Relaxed crystal structures

CaGeI4 (C2/m), relaxed in r2SCAN+rVV10:
{"group": "C2/m", "cell": {"a": 15.758, "b": 4.339, "c": 7.576, "beta": 118.54}, "sites": [["Ca", "2a", 0, 0, 0], ["Ge", "2d", 0, 0.5, 0.5], ["I", "4i", 0.1258, 0, 0.7831], ["I", "4i", 0.3728, 0, 0.6962]]}

BaCaI4 (C2/m), relaxed in r2SCAN+rVV10:
{"group": "C2/m", "cell": {"a": 16.055, "b": 4.738, "c": 8.381, "beta": 120.53}, "sites": [["Ca", "2a", 0, 0, 0], ["Ba", "2d", 0, 0.5, 0.5], ["I", "4i", 0.1306, 0, 0.824], ["I", "4i", 0.3731, 0, 0.7313]]}

CsAlI4 (I41/a), relaxed in r2SCAN+rVV10:
{"group": "I4_1/a", "origin": 2, "cell": {"a": 7.806, "c": 18.5}, "sites": [["Al", "4a", 0, 0.25, 0.125], ["Cs", "4b", 0, 0.25, 0.625], ["I", "16f", 0.1271, 0.0139, 0.2036]]}

CsAlI4 (I-4), relaxed in r2SCAN+rVV10:
{"group": "I-4", "cell": {"a": 9.205, "c": 6.147}, "sites": [["Cs", "2a", 0, 0, 0], ["Al", "2c", 0, 0.5, 0.25], ["I", "8g", 0.2002, 0.3893, 0.017]]}

CsGaI4 (I-4), relaxed in r2SCAN+rVV10:
{"group": "I-4", "cell": {"a": 9.185, "c": 6.144}, "sites": [["Cs", "2a", 0, 0, 0], ["Ga", "2c", 0, 0.5, 0.25], ["I", "8g", 0.2017, 0.3876, 0.0162]]}

BaMgI4 (I-4), relaxed in r2SCAN+rVV10:
{"group": "I-4", "cell": {"a": 8.635, "c": 6.791}, "sites": [["Ba", "2a", 0, 0, 0], ["Mg", "2c", 0, 0.5, 0.25], ["I", "8g", 0.2006, 0.3531, 0.007]]}

BaSrI4 (P4/mmm), relaxed in r2SCAN+rVV10:
{"group": "P4/mmm", "cell": {"a": 5.729, "c": 8.133}, "sites": [["Sr", "1a", 0, 0, 0], ["Ba", "1d", 0.5, 0.5, 0.5], ["I", "4i", 0, 0.5, 0.2425]]}

CsAlI4 (P21/m), relaxed in r2SCAN+rVV10:
{"group": "P2_1/m", "cell": {"a": 6.931, "b": 8.217, "c": 9.876, "beta": 107.54}, "sites": [["Cs", "2e", 0.3685, 0.25, 0.2526], ["Al", "2e", 0.2339, 0.25, 0.7372], ["I", "2e", 0.9895, 0.25, 0.4885], ["I", "2e", 0.5882, 0.25, 0.7064], ["I", "4f", 0.1941, 1, 0.8794]]}

CsAlI4 (P63mc), relaxed in r2SCAN+rVV10:
{"group": "P6_3mc", "cell": {"a": 8.129, "c": 10.439}, "sites": [["Cs", "2b", "1/3", "2/3", 0], ["Al", "2b", "1/3", "2/3", 0.3989], ["I", "2b", "1/3", "2/3", 0.6406], ["I", "6c", 0.1638, 0.8362, 0.3169]]}
